Relaxed point defects in LuIn3O6 (P1)

Each is one defect in a periodic cell, named by the atoms that it adds and removes. Nearby atoms may have rearranged, and its site needn't be the most stable one. Unless it was free, the lattice is the bulk crystal's, which may come from another functional.

One O vacancy (In24Lu8O47, charge +2), loosely relaxed in r2SCAN:
79
Lattice="-5.8788 4.1343 -7.2479 5.8495 -4.1975 -7.2481 -5.9194 -8.3326 -0.0007" pbc="T T T"
Lu -0.039 -0.08 -14.491
O -5.107 -7.047 -12.994
O -3.408 -4.872 -12.619
O -0.615 -1.173 -12.59
In -3.061 -6.946 -12.286
In -5.951 -7.946 -11.109
O -3.431 -2.14 -11.091
O -0.421 -3.679 -11.025
O -2.23 0.479 -11.02
Lu -2.641 -9.888 -10.875
O -3.868 -8.064 -10.661
O -1.734 -6.206 -10.742
O -6.246 -5.767 -10.732
Lu -2.563 -4.074 -10.658
O 2.324 -2.78 -9.387
Lu -2.523 -0.933 -9.335
O -0.283 -0.74 -9.319
O -3.846 -5.103 -9.164
O -6.589 -2.707 -9.212
In 0.187 -2.876 -9.06
O -1.788 -8.983 -8.955
In -2.815 -7.057 -9.018
O -4.645 -0.621 -9.018
O -8.193 -4.993 -8.839
O 0.655 -5.002 -8.798
In -5.955 -4.847 -8.81
In 2.882 -4.8 -8.833
O -1.984 -2.988 -8.771
In -3.037 -10.024 -7.482
In -5.669 -1.665 -7.511
O 0.667 -8.221 -7.398
O -1.753 -6.04 -7.408
O -2.259 0.056 -7.415
O -4.707 2.233 -7.426
In -5.946 -8.344 -7.26
In 2.855 -8.201 -7.316
O -3.856 -7.935 -7.334
O -6.773 0.199 -7.331
Lu -2.951 -4.201 -7.244
O -6.275 -6.214 -7.132
O 2.59 -6.165 -7.147
O -5.107 -3.64 -7.091
O 3.717 -3.624 -7.103
O 0.77 -2.099 -7.104
In -8.505 -6.146 -7.045
In 0.332 -6.095 -7
O -2.161 -2.836 -5.753
O -2.007 -9.357 -5.733
In -2.589 -7.201 -5.713
O -4.901 -1.015 -5.679
In -5.5 1.135 -5.659
O -7.908 -4.46 -5.65
In 0.148 -9.115 -5.475
In 3.085 -4.901 -5.454
O 0.906 -4.598 -5.527
In -5.713 -4.937 -5.445
In -2.74 -0.757 -5.433
O -3.543 -5.302 -5.32
In -0.033 -2.702 -5.22
O -0.604 -0.544 -5.215
O -0.476 -7.073 -5.087
O -3.37 1.325 -5.144
O -3.424 -7.838 -3.866
In -2.952 -3.741 -3.869
O -6.376 -6.221 -3.818
In -2.6 -9.898 -3.688
O -5.15 -3.668 -3.72
Lu 0.335 -5.692 -3.638
O 1.221 -1.993 -3.55
In -5.479 -1.551 -3.602
O -0.882 -3.851 -3.463
O -3.269 -1.594 -3.459
Lu -5.567 -8.222 -3.413
In -2.814 -7.063 -2.017
Lu -5.534 -5.061 -2.046
O -3.191 -4.944 -1.984
O -0.864 -0.931 -1.889
In 0.156 -2.864 -1.835
O -4.9 -7.116 -1.496

One Lu vacancy (In24Lu7O48, charge -3), loosely relaxed in r2SCAN:
79
Lattice="-5.8788 4.1343 -7.2479 5.8495 -4.1975 -7.2481 -5.9194 -8.3326 -0.0007" pbc="T T T"
In -2.994 -4.204 -14.473
Lu -0.042 -0.06 -14.478
O -5.151 -7.032 -13.006
In -5.719 -4.95 -12.66
In -2.776 -0.81 -12.652
O -0.583 -1.183 -12.619
In -2.997 -6.896 -12.461
O -3.553 -4.801 -12.454
O -3.49 -2.253 -11.293
O -2.185 0.578 -11.221
In -6 -7.972 -11.083
O -0.399 -3.666 -11.054
Lu -2.665 -9.869 -10.882
In -8.464 -5.764 -10.891
O -3.819 -7.999 -10.773
O -1.732 -6.174 -10.771
Lu -5.421 -1.534 -10.831
O -6.239 -5.763 -10.708
Lu -2.552 -3.98 -10.598
O -6.516 -2.819 -9.408
O 2.344 -2.804 -9.369
O 0.019 -0.743 -9.336
O -3.857 -5.109 -9.15
In -2.851 -7.045 -9.067
In 0.164 -2.836 -9.07
In -5.658 1.249 -9.052
O -1.797 -8.972 -8.965
O -4.801 -0.653 -8.949
O -8.186 -5.004 -8.808
O 0.679 -5.031 -8.81
In -5.95 -4.831 -8.82
In 2.885 -4.84 -8.821
O -1.829 -3.239 -8.697
In -3.045 -10.024 -7.473
In -5.904 -1.674 -7.51
O 0.656 -8.259 -7.395
O -1.768 -6.07 -7.415
O -4.654 2.315 -7.422
O -3.866 -7.935 -7.327
Lu -2.968 -4.192 -7.264
In -0.101 -0.05 -7.345
O -2.223 0.101 -7.344
O -6.773 0.426 -7.305
O -6.204 -6.214 -7.154
O 2.58 -6.221 -7.154
O -5.13 -3.629 -7.092
O 3.709 -3.641 -7.12
O -8.037 -2.102 -7.119
O 0.79 -2.107 -7.068
In -8.47 -6.189 -7.041
In 0.343 -6.114 -6.988
O -2.009 -9.32 -5.733
In -2.592 -7.192 -5.686
O -2.175 -2.848 -5.745
O -4.945 -1.034 -5.703
In -5.495 1.138 -5.69
O -7.904 -4.605 -5.575
O 0.899 -4.574 -5.557
In -5.733 -4.933 -5.465
In -2.769 -0.768 -5.514
O -3.561 -5.306 -5.316
In -0.034 -2.697 -5.204
O -0.591 -0.553 -5.189
O -0.49 -7.023 -5.11
O -3.417 1.301 -5.089
In -2.947 -3.73 -3.874
O -3.384 -7.803 -3.78
O -6.379 -6.226 -3.802
O -5.18 -3.649 -3.756
In -5.493 -1.523 -3.628
O -0.871 -3.812 -3.489
O 1.226 -1.964 -3.532
O -3.271 -1.576 -3.49
Lu -5.538 -8.212 -3.394
Lu -5.516 -5.043 -2.059
O -3.24 -4.858 -2.065
O -0.85 -0.925 -1.896
In -2.756 -7.008 -1.828
O -4.933 -7.085 -1.498

One Lu vacancy (In24Lu7O48, charge -2, atomic moments summing to 0.9 μB), loosely relaxed in r2SCAN:
79
Lattice="-5.8788 4.1343 -7.2479 5.8495 -4.1975 -7.2481 -5.9194 -8.3326 -0.0007" pbc="T T T"
In -2.99 -4.204 -14.474
O -5.147 -7.028 -13.002
In -5.718 -4.947 -12.665
In -2.767 -0.802 -12.656
O -0.578 -1.181 -12.622
In -3.003 -6.892 -12.452
O -3.55 -4.783 -12.447
O -3.476 -2.245 -11.271
O -2.193 0.578 -11.209
In -6.005 -7.96 -11.092
O -0.392 -3.673 -11.056
Lu -2.67 -9.871 -10.883
Lu -5.418 -1.549 -10.858
O -3.838 -8.008 -10.76
O -1.736 -6.181 -10.772
O -6.242 -5.754 -10.711
Lu -2.542 -3.995 -10.585
O -6.496 -2.786 -9.387
O 2.329 -2.801 -9.374
O -0.038 -0.739 -9.337
In -2.845 -7.047 -9.066
O -3.857 -5.114 -9.142
In 0.158 -2.846 -9.07
In -5.672 1.288 -9.063
O -1.8 -8.975 -8.971
O -4.75 -0.64 -8.937
O -8.178 -4.994 -8.815
O 0.679 -5.032 -8.809
In -5.947 -4.834 -8.822
In 2.881 -4.836 -8.816
O -1.837 -3.224 -8.691
In -3.039 -10.023 -7.476
In -5.915 -1.698 -7.48
O 0.659 -8.258 -7.394
O -1.764 -6.076 -7.413
O -2.252 0.084 -7.358
O -4.658 2.31 -7.43
O -3.866 -7.934 -7.333
Lu -2.963 -4.202 -7.26
In -0.074 -0.051 -7.347
O -6.747 0.403 -7.338
Lu -0.083 -12.515 -7.234
O -6.241 -6.235 -7.15
O 2.593 -6.223 -7.148
O -5.132 -3.647 -7.09
O 3.709 -3.636 -7.121
O -8.043 -2.102 -7.111
O 0.788 -2.103 -7.075
In -8.484 -6.153 -7.042
In 0.347 -6.118 -6.995
O -2.007 -9.315 -5.737
In -2.59 -7.19 -5.685
O -2.162 -2.856 -5.73
O -4.939 -1.037 -5.706
In -5.495 1.138 -5.69
O -7.911 -4.599 -5.569
O 0.907 -4.578 -5.559
In -5.737 -4.937 -5.458
In -2.78 -0.792 -5.478
O -3.564 -5.309 -5.316
In -0.026 -2.704 -5.213
O -0.608 -0.539 -5.223
O -0.485 -7.02 -5.104
O -3.394 1.287 -5.118
In -2.944 -3.746 -3.865
O -3.381 -7.799 -3.78
O -6.386 -6.225 -3.806
O -5.179 -3.653 -3.756
In -2.586 -9.891 -3.654
In -5.496 -1.534 -3.622
O -0.848 -3.83 -3.467
O 1.216 -1.954 -3.549
O -3.271 -1.592 -3.476
Lu -5.539 -8.195 -3.407
Lu -5.519 -5.041 -2.057
O -3.237 -4.859 -2.06
O -0.854 -0.908 -1.906
In -2.756 -7 -1.828
O -4.933 -7.087 -1.508

One In vacancy (In23Lu8O48, charge -3), loosely relaxed in r2SCAN:
79
Lattice="-5.8788 4.1343 -7.2479 5.8495 -4.1975 -7.2481 -5.9194 -8.3326 -0.0007" pbc="T T T"
In -2.99 -4.226 -14.482
Lu -5.957 -8.388 -14.39
O -5.016 -6.915 -13.257
O -0.758 -1.328 -12.794
In -5.723 -5.02 -12.675
In -3.08 -6.928 -12.424
O -3.539 -4.709 -12.44
O -0.403 -3.677 -11.016
O -3.417 -2.144 -11.043
O -2.551 0.484 -11.013
Lu -2.67 -9.847 -10.881
In -8.407 -5.784 -10.9
Lu -5.498 -1.561 -10.875
O -1.702 -6.168 -10.786
O -3.719 -8.027 -10.719
O -6.306 -5.545 -10.742
Lu -2.556 -4.077 -10.629
O -6.519 -2.755 -9.363
O 2.339 -2.804 -9.378
Lu -2.456 -0.87 -9.388
O -0.293 -0.812 -9.212
In -2.845 -7.075 -9.09
O -3.822 -5.105 -9.134
In 0.196 -2.843 -9.064
In -5.665 1.283 -9.056
In -8.653 -2.897 -9.036
O -4.663 -0.663 -8.954
O -1.758 -9.011 -8.937
O -8.189 -5.006 -8.781
O 0.659 -5.001 -8.802
In -5.946 -4.842 -8.849
In 2.897 -4.836 -8.804
O -1.985 -3.005 -8.735
In -3.015 -10.025 -7.483
In -5.925 -1.693 -7.496
O 0.664 -8.256 -7.412
O -1.761 -6.054 -7.441
O -2.278 0.082 -7.403
O -6.742 0.361 -7.383
O -4.637 2.289 -7.433
O -3.835 -7.933 -7.325
Lu -2.967 -4.209 -7.257
In -0.014 -0.031 -7.297
O 2.562 -6.238 -7.162
O -6.221 -6.233 -7.15
O -5.108 -3.642 -7.105
O 3.693 -3.625 -7.115
O -8.035 -2.105 -7.077
In -8.472 -6.139 -7.007
In 0.344 -6.146 -7.016
O 0.825 -2.13 -7.049
O -2.028 -9.339 -5.741
In -2.576 -7.205 -5.678
O -2.147 -2.845 -5.745
O -4.928 -1.031 -5.711
In -5.519 1.138 -5.691
O -7.883 -4.602 -5.582
O 0.899 -4.613 -5.56
In -5.733 -4.931 -5.464
In -2.762 -0.764 -5.463
In 3.11 -4.918 -5.437
O -3.543 -5.3 -5.334
In 0.004 -2.701 -5.188
O -0.607 -0.536 -5.224
O -0.476 -7.024 -5.136
O -3.398 1.285 -5.116
In -2.939 -3.746 -3.866
O -3.365 -7.802 -3.783
O -6.364 -6.217 -3.826
O -5.158 -3.654 -3.758
In -5.479 -1.535 -3.627
O -0.846 -3.837 -3.468
O 1.207 -1.925 -3.534
O -3.266 -1.591 -3.47
Lu -5.529 -8.195 -3.389
Lu -5.5 -5.074 -2.057
O -3.222 -4.873 -2.07
O -0.858 -0.918 -1.894
O -4.937 -7.115 -1.554

One In vacancy (In23Lu8O48, charge -2, atomic moments summing to 0.9 μB), loosely relaxed in r2SCAN:
79
Lattice="-5.8788 4.1343 -7.2479 5.8495 -4.1975 -7.2481 -5.9194 -8.3326 -0.0007" pbc="T T T"
In -2.991 -4.226 -14.488
Lu -0.041 -0.068 -14.394
O -5.028 -6.933 -13.23
O -0.752 -1.328 -12.779
In -5.728 -5.015 -12.672
In -3.078 -6.917 -12.443
O -3.543 -4.713 -12.442
O -0.41 -3.692 -11.019
O -3.417 -2.134 -11.045
O -2.51 0.494 -11.014
Lu -2.663 -9.875 -10.885
In -8.4 -5.756 -10.896
O -1.73 -6.19 -10.791
O -3.758 -8.027 -10.696
O -6.295 -5.56 -10.736
Lu -2.566 -4.071 -10.639
O -6.518 -2.751 -9.362
O 2.333 -2.809 -9.381
Lu -2.483 -0.868 -9.391
O -0.269 -0.803 -9.236
In -2.835 -7.053 -9.063
O -3.814 -5.091 -9.133
In 0.205 -2.891 -9.069
In -5.67 1.281 -9.058
O -1.778 -8.995 -8.956
In -8.654 -2.89 -9.038
O -4.655 -0.659 -8.957
O -8.185 -5.001 -8.779
O 0.66 -5.025 -8.81
In -5.944 -4.829 -8.848
In 2.901 -4.85 -8.81
O -1.961 -2.974 -8.742
In -3.014 -10.025 -7.484
In -5.924 -1.693 -7.495
O 0.657 -8.265 -7.405
O -1.759 -6.039 -7.431
O -2.242 0.071 -7.415
O -6.742 0.358 -7.386
O -4.635 2.281 -7.432
In -5.924 -8.339 -7.261
O -3.838 -7.931 -7.328
Lu -2.966 -4.19 -7.253
O 2.562 -6.242 -7.164
O -6.229 -6.221 -7.143
O -5.111 -3.64 -7.101
O 3.687 -3.627 -7.12
O -8.038 -2.104 -7.081
O 0.797 -2.112 -7.082
In 0.346 -6.152 -7.012
In -8.474 -6.135 -7.01
O -2.032 -9.333 -5.742
In -2.576 -7.195 -5.672
O -2.141 -2.842 -5.747
O -4.925 -1.032 -5.713
In -5.521 1.131 -5.697
O -7.899 -4.596 -5.557
O 0.911 -4.603 -5.564
In -5.735 -4.925 -5.456
In -2.759 -0.77 -5.462
In 3.112 -4.929 -5.45
O -3.546 -5.293 -5.341
In 0.003 -2.701 -5.194
O -0.601 -0.541 -5.213
O -0.475 -7.024 -5.134
O -3.394 1.277 -5.126
In -2.938 -3.748 -3.865
O -3.366 -7.794 -3.781
O -6.371 -6.228 -3.821
O -5.165 -3.659 -3.754
Lu 0.373 -5.693 -3.629
In -5.486 -1.552 -3.637
O -0.844 -3.835 -3.471
O 1.228 -1.943 -3.54
O -3.269 -1.595 -3.474
Lu -5.521 -8.198 -3.382
Lu -5.504 -5.077 -2.052
O -3.229 -4.873 -2.071
O -0.852 -0.922 -1.894
O -4.938 -7.116 -1.538

One interstitial O atom (In24Lu8O49, charge -2), loosely relaxed in r2SCAN:
81
Lattice="-5.8788 4.1343 -7.2479 5.8495 -4.1975 -7.2481 -5.9194 -8.3326 -0.0007" pbc="T T T"
O -5.105 -7.026 -12.988
In -5.694 -4.952 -12.674
In -2.743 -0.8 -12.664
O -0.571 -1.15 -12.587
In -2.957 -6.895 -12.468
O -3.531 -4.754 -12.46
In -5.93 -7.945 -11.082
O -0.381 -3.628 -11.022
O -3.379 -2.139 -11.044
O -2.206 0.484 -10.993
Lu -2.642 -9.906 -10.893
In -8.438 -5.743 -10.884
O -1.714 -6.204 -10.775
O -3.824 -8.029 -10.706
O -6.226 -5.779 -10.706
Lu -2.515 -4.084 -10.633
O -6.438 -2.767 -9.394
O 2.383 -2.813 -9.359
O -0.252 -0.774 -9.31
O -3.829 -5.092 -9.154
Lu -2.58 -1.064 -9.166
O -4.665 -0.427 -9.193
In -8.578 -2.854 -9.059
In 0.267 -2.897 -9.059
O -1.768 -8.982 -8.966
In -2.786 -7.026 -9.038
O -8.156 -4.989 -8.815
O 0.733 -5.049 -8.806
In 2.926 -4.869 -8.84
In -5.934 -4.841 -8.794
O -1.77 -3.154 -8.8
In -2.976 -10.023 -7.468
O -3.598 -1.963 -7.507
In -5.716 -1.679 -7.52
O -2.135 0.214 -7.467
O 0.7 -8.266 -7.393
O -1.727 -6.027 -7.425
O -6.68 0.403 -7.374
O -4.638 2.344 -7.411
In -5.904 -8.344 -7.258
O -3.803 -7.942 -7.334
Lu -3.065 -4.019 -7.26
In -8.767 -0.03 -7.254
Lu -11.766 -4.171 -7.239
O -6.192 -6.249 -7.123
O 2.639 -6.242 -7.13
O 3.739 -3.644 -7.09
O -7.983 -2.087 -7.106
O 0.846 -2.091 -7.085
In -8.449 -6.118 -7.013
In 0.366 -6.13 -7.01
O -5.323 -3.752 -7.041
O -1.983 -9.336 -5.706
In -2.56 -7.14 -5.698
O -2.01 -2.953 -5.677
In -2.836 -0.9 -5.679
In -5.475 1.147 -5.674
O 0.977 -4.591 -5.563
O -5.058 -0.982 -5.597
O -7.932 -4.609 -5.533
In -5.736 -4.96 -5.422
O -3.559 -5.282 -5.344
In 0.018 -2.701 -5.202
O -0.621 -0.552 -5.227
O -0.447 -7.035 -5.131
O -3.359 1.246 -5.145
In -2.92 -3.745 -3.873
O -3.336 -7.768 -3.79
O -6.369 -6.23 -3.788
O -5.161 -3.661 -3.721
Lu 0.387 -5.643 -3.639
O 1.262 -1.921 -3.585
In -5.463 -1.539 -3.611
O -3.242 -1.598 -3.511
Lu -5.509 -8.185 -3.44
O -0.852 -3.821 -3.447
O -3.21 -4.867 -2.067
Lu -5.483 -5.049 -2.047
O -0.823 -0.866 -1.913
In 0.189 -2.787 -1.834
O -4.89 -7.096 -1.508

One interstitial O atom (In24Lu8O49, charge -1, atomic moments summing to 0.9 μB), loosely relaxed in r2SCAN:
81
Lattice="-5.8788 4.1343 -7.2479 5.8495 -4.1975 -7.2481 -5.9194 -8.3326 -0.0007" pbc="T T T"
O -5.107 -7.026 -12.994
In -5.702 -4.956 -12.68
In -2.748 -0.794 -12.679
O -0.577 -1.151 -12.583
In -2.97 -6.896 -12.461
O -3.539 -4.747 -12.453
In -5.922 -7.939 -11.096
O -0.382 -3.645 -11.026
O -3.378 -2.123 -11.034
O -2.214 0.487 -10.996
Lu -2.632 -9.899 -10.89
In -8.442 -5.74 -10.882
O -1.71 -6.197 -10.782
O -3.821 -8.027 -10.709
O -6.23 -5.781 -10.71
Lu -2.522 -4.084 -10.638
O -6.453 -2.774 -9.383
O 2.385 -2.811 -9.364
O -0.242 -0.768 -9.319
O -3.825 -5.09 -9.155
Lu -2.529 -1.009 -9.226
In -8.598 -2.859 -9.066
In 0.275 -2.894 -9.061
O -4.695 -0.526 -9.067
O -1.764 -8.979 -8.968
In -2.78 -7.035 -9.049
O -8.157 -4.988 -8.814
O 0.723 -5.046 -8.813
In 2.922 -4.864 -8.838
In -5.937 -4.844 -8.806
O -1.787 -3.115 -8.777
In -2.974 -10.022 -7.472
O -3.505 -1.962 -7.54
In -5.825 -1.7 -7.49
O -2.134 0.213 -7.461
O 0.689 -8.261 -7.394
O -1.735 -6.02 -7.422
O -6.705 0.403 -7.355
O -4.641 2.328 -7.416
In -5.893 -8.333 -7.263
O -3.798 -7.935 -7.338
Lu -3.048 -4.112 -7.256
In -8.793 -0.019 -7.252
Lu -11.77 -4.174 -7.241
O -6.183 -6.232 -7.128
O 2.627 -6.234 -7.133
O -5.278 -3.724 -7.051
O 3.739 -3.641 -7.093
O -8.012 -2.089 -7.104
O 0.843 -2.087 -7.09
In -8.448 -6.107 -7.012
In 0.364 -6.126 -7.014
O -1.989 -9.338 -5.704
In -2.564 -7.156 -5.691
O -2.041 -2.925 -5.709
In -5.476 1.153 -5.679
O 0.969 -4.594 -5.556
O -5.009 -0.993 -5.647
In -2.793 -0.842 -5.619
O -7.918 -4.6 -5.538
In -5.733 -4.954 -5.424
O -3.549 -5.281 -5.342
In 0.025 -2.699 -5.21
O -0.601 -0.554 -5.227
O -0.453 -7.033 -5.125
O -3.363 1.262 -5.141
In -2.918 -3.741 -3.87
O -3.349 -7.777 -3.791
O -6.36 -6.233 -3.794
O -5.154 -3.657 -3.735
Lu 0.385 -5.67 -3.641
O 1.259 -1.953 -3.555
In -5.458 -1.541 -3.625
O -0.83 -3.828 -3.459
O -3.239 -1.594 -3.514
Lu -5.512 -8.194 -3.424
Lu -5.482 -5.047 -2.054
O -3.205 -4.863 -2.07
O -0.829 -0.887 -1.906
In 0.181 -2.809 -1.815
O -4.898 -7.094 -1.506

One interstitial Lu atom (In24Lu9O48, charge +3), loosely relaxed in r2SCAN:
81
Lattice="-5.8788 4.1343 -7.2479 5.8495 -4.1975 -7.2481 -5.9194 -8.3326 -0.0007" pbc="T T T"
O -5.314 -7.005 -13.02
O -0.619 -1.172 -12.583
In -3.337 -6.884 -12.477
O -3.625 -4.76 -12.458
In -6.004 -7.934 -11.113
O -3.402 -2.121 -11.078
O -0.393 -3.644 -11.004
O -2.253 0.499 -11.017
Lu -2.657 -9.887 -10.894
O -1.644 -6.212 -10.935
O -3.875 -8.01 -10.755
O -6.264 -5.77 -10.724
Lu -2.571 -4.061 -10.668
In 0.467 -5.567 -10.618
O -6.478 -2.756 -9.381
O 2.323 -2.773 -9.379
Lu -2.531 -0.921 -9.347
O -0.281 -0.724 -9.33
O -3.819 -5.111 -9.17
In -2.826 -7.056 -9.063
In -8.635 -2.875 -9.065
O -4.633 -0.536 -9.094
O -1.8 -8.958 -9.002
In 0.19 -2.816 -9.039
In -5.938 -4.833 -8.852
O -8.158 -4.983 -8.793
In 2.913 -4.795 -8.762
O -1.974 -2.973 -8.761
O 0.684 -4.913 -8.676
In -5.84 -1.519 -7.759
In -3.024 -10.012 -7.486
O -1.74 -6.039 -7.467
O 0.659 -8.252 -7.406
O -2.281 0.028 -7.401
O -6.734 0.409 -7.387
O -4.67 2.288 -7.428
O -3.866 -7.908 -7.332
Lu -2.942 -4.191 -7.269
Lu 5.815 -4.219 -7.256
In -0.039 -0.094 -7.278
In 2.891 -8.324 -7.244
O -6.273 -6.315 -7.237
O 2.596 -6.228 -7.132
O 3.699 -3.617 -7.091
O 0.782 -2.093 -7.091
In -8.509 -6.168 -7.049
In 0.355 -6.138 -6.986
O -5.164 -3.702 -7.038
O -7.941 -2.129 -6.969
O -2.048 -9.352 -5.714
In -2.543 -7.236 -5.71
O -2.185 -2.828 -5.735
O -5.06 -1.145 -5.719
In -5.524 1.15 -5.69
O 0.924 -4.575 -5.568
In 0.081 -9.059 -5.454
In -5.466 -5.62 -5.488
In 3.089 -4.911 -5.458
O -7.833 -4.575 -5.543
Lu -6.425 -2.938 -5.439
In -2.763 -0.774 -5.442
O -3.44 -5.331 -5.331
In -0.024 -2.693 -5.216
O -0.597 -0.513 -5.2
O -0.486 -7.026 -5.131
O -3.414 1.268 -5.145
O -3.375 -7.768 -3.787
O -6.373 -6.296 -3.772
O -5.178 -3.666 -3.826
In -2.934 -3.727 -3.844
Lu 0.367 -5.658 -3.707
In -2.597 -9.861 -3.639
O 1.241 -1.981 -3.564
O -0.862 -3.82 -3.478
Lu -5.504 -8.257 -3.358
O -3.279 -1.564 -3.431
Lu -5.505 -5.059 -2.04
O -3.217 -4.875 -2.042
In 0.167 -2.793 -1.856
O -0.871 -0.902 -1.899
O -4.909 -7.097 -1.466

One interstitial Lu atom (In24Lu9O48, charge +2, atomic moments summing to 0.7 μB), loosely relaxed in r2SCAN:
81
Lattice="-5.8788 4.1343 -7.2479 5.8495 -4.1975 -7.2481 -5.9194 -8.3326 -0.0007" pbc="T T T"
O -5.32 -7.001 -13.02
O -0.62 -1.172 -12.582
In -3.336 -6.891 -12.483
O -3.628 -4.758 -12.459
In -6.006 -7.933 -11.111
O -3.405 -2.125 -11.077
O -0.397 -3.644 -10.999
O -2.257 0.498 -11.016
Lu -2.661 -9.887 -10.895
O -1.652 -6.219 -10.948
O -3.884 -8.014 -10.749
O -6.266 -5.769 -10.729
Lu -2.57 -4.067 -10.671
In 0.466 -5.575 -10.616
O -6.475 -2.756 -9.393
O 2.323 -2.77 -9.376
Lu -2.533 -0.925 -9.347
O -0.288 -0.73 -9.331
O -3.815 -5.107 -9.174
In -2.824 -7.052 -9.069
In -8.633 -2.871 -9.061
O -4.633 -0.532 -9.102
O -1.8 -8.955 -9.002
In 0.188 -2.816 -9.04
In -5.937 -4.829 -8.858
O -8.165 -4.979 -8.801
In 2.915 -4.793 -8.762
O -1.98 -2.972 -8.763
O 0.687 -4.905 -8.673
In -5.829 -1.525 -7.754
In -3.022 -10.008 -7.487
O -1.739 -6.034 -7.472
O 0.657 -8.251 -7.405
O -2.29 0.023 -7.402
O -6.729 0.409 -7.385
O -4.671 2.289 -7.428
O -3.863 -7.907 -7.335
O -6.282 -6.319 -7.268
Lu -2.944 -4.187 -7.267
Lu 5.82 -4.219 -7.253
In -0.04 -0.091 -7.283
In 2.896 -8.329 -7.242
In -8.509 -6.166 -7.053
O 2.598 -6.229 -7.131
O -5.15 -3.689 -7.057
O 3.702 -3.616 -7.091
O 0.783 -2.091 -7.091
In 0.355 -6.137 -6.989
O -7.929 -2.133 -6.973
O -2.051 -9.347 -5.712
In -2.545 -7.229 -5.708
O -2.178 -2.823 -5.739
O -5.056 -1.151 -5.704
In -5.525 1.145 -5.686
O 0.927 -4.573 -5.569
In 0.08 -9.057 -5.455
In -5.451 -5.669 -5.489
In 3.09 -4.913 -5.458
O -7.852 -4.58 -5.548
Lu -6.412 -2.978 -5.44
In -2.768 -0.773 -5.441
O -3.413 -5.316 -5.319
In -0.025 -2.69 -5.216
O -0.597 -0.507 -5.199
O -0.484 -7.023 -5.135
O -3.419 1.269 -5.143
O -3.386 -7.763 -3.788
In -2.932 -3.722 -3.838
O -5.174 -3.649 -3.794
O -6.39 -6.303 -3.747
Lu 0.366 -5.657 -3.708
In -2.6 -9.857 -3.638
O 1.238 -1.979 -3.565
O -0.859 -3.819 -3.476
Lu -5.509 -8.254 -3.352
O -3.267 -1.559 -3.426
Lu -5.507 -5.056 -2.04
O -3.217 -4.875 -2.036
In 0.168 -2.793 -1.854
O -0.866 -0.903 -1.892
O -4.914 -7.095 -1.462

One interstitial In atom (In25Lu8O48, charge +3), loosely relaxed in r2SCAN:
81
Lattice="-5.8788 4.1343 -7.2479 5.8495 -4.1975 -7.2481 -5.9194 -8.3326 -0.0007" pbc="T T T"
O -5.307 -7.01 -13.019
O -0.621 -1.171 -12.58
In -3.328 -6.897 -12.475
O -3.615 -4.767 -12.46
In -6 -7.931 -11.113
O -3.403 -2.121 -11.079
O -1.64 -6.224 -10.957
O -0.396 -3.652 -11.007
O -2.253 0.497 -11.015
Lu -2.659 -9.892 -10.88
O -3.872 -8.015 -10.746
O -6.263 -5.77 -10.724
Lu -2.574 -4.052 -10.672
In 0.468 -5.581 -10.627
O -6.48 -2.765 -9.388
O 2.322 -2.776 -9.376
Lu -2.528 -0.92 -9.347
O -0.279 -0.724 -9.327
O -3.818 -5.105 -9.164
In -2.839 -7.062 -9.058
O -4.631 -0.541 -9.093
O -1.802 -8.957 -8.996
In 0.191 -2.823 -9.038
In -5.946 -4.837 -8.855
O -8.165 -4.985 -8.796
In 2.91 -4.797 -8.765
O -1.974 -2.974 -8.764
O 0.684 -4.923 -8.684
In -5.832 -1.533 -7.761
In -3.026 -10.016 -7.48
O -1.743 -6.043 -7.473
O 0.661 -8.253 -7.403
O -2.279 0.026 -7.398
O -6.729 0.398 -7.38
O -4.67 2.287 -7.426
O -3.866 -7.911 -7.329
Lu -2.93 -4.191 -7.267
Lu 5.813 -4.218 -7.254
In -0.036 -0.085 -7.273
In 2.893 -8.321 -7.24
O -6.271 -6.298 -7.224
In -8.507 -6.171 -7.055
O 2.598 -6.227 -7.133
O 3.7 -3.619 -7.091
O 0.782 -2.092 -7.091
In 0.355 -6.137 -6.987
O -5.172 -3.67 -7.039
O -7.927 -2.138 -6.97
O -2.047 -9.351 -5.714
In -2.548 -7.232 -5.709
O -2.181 -2.826 -5.74
O -5.062 -1.157 -5.707
In -5.528 1.154 -5.688
O 0.924 -4.577 -5.568
In 0.086 -9.064 -5.453
In -5.495 -5.551 -5.474
In 3.088 -4.907 -5.458
O -7.834 -4.556 -5.532
In -6.425 -2.931 -5.447
In -2.751 -0.771 -5.436
O -3.452 -5.322 -5.336
In -0.019 -2.693 -5.218
O -0.593 -0.513 -5.197
O -0.486 -7.027 -5.134
O -3.412 1.275 -5.149
In -2.925 -3.729 -3.852
O -3.378 -7.768 -3.79
O -6.376 -6.287 -3.766
O -5.186 -3.654 -3.835
Lu 0.364 -5.658 -3.707
In -2.597 -9.864 -3.644
O 1.24 -1.98 -3.562
O -0.859 -3.821 -3.478
Lu -5.506 -8.254 -3.357
O -3.274 -1.57 -3.436
Lu -5.512 -5.067 -2.03
O -3.227 -4.869 -2.042
In 0.168 -2.799 -1.853
O -0.87 -0.905 -1.898
In -2.753 -7.01 -1.829
O -4.903 -7.098 -1.463
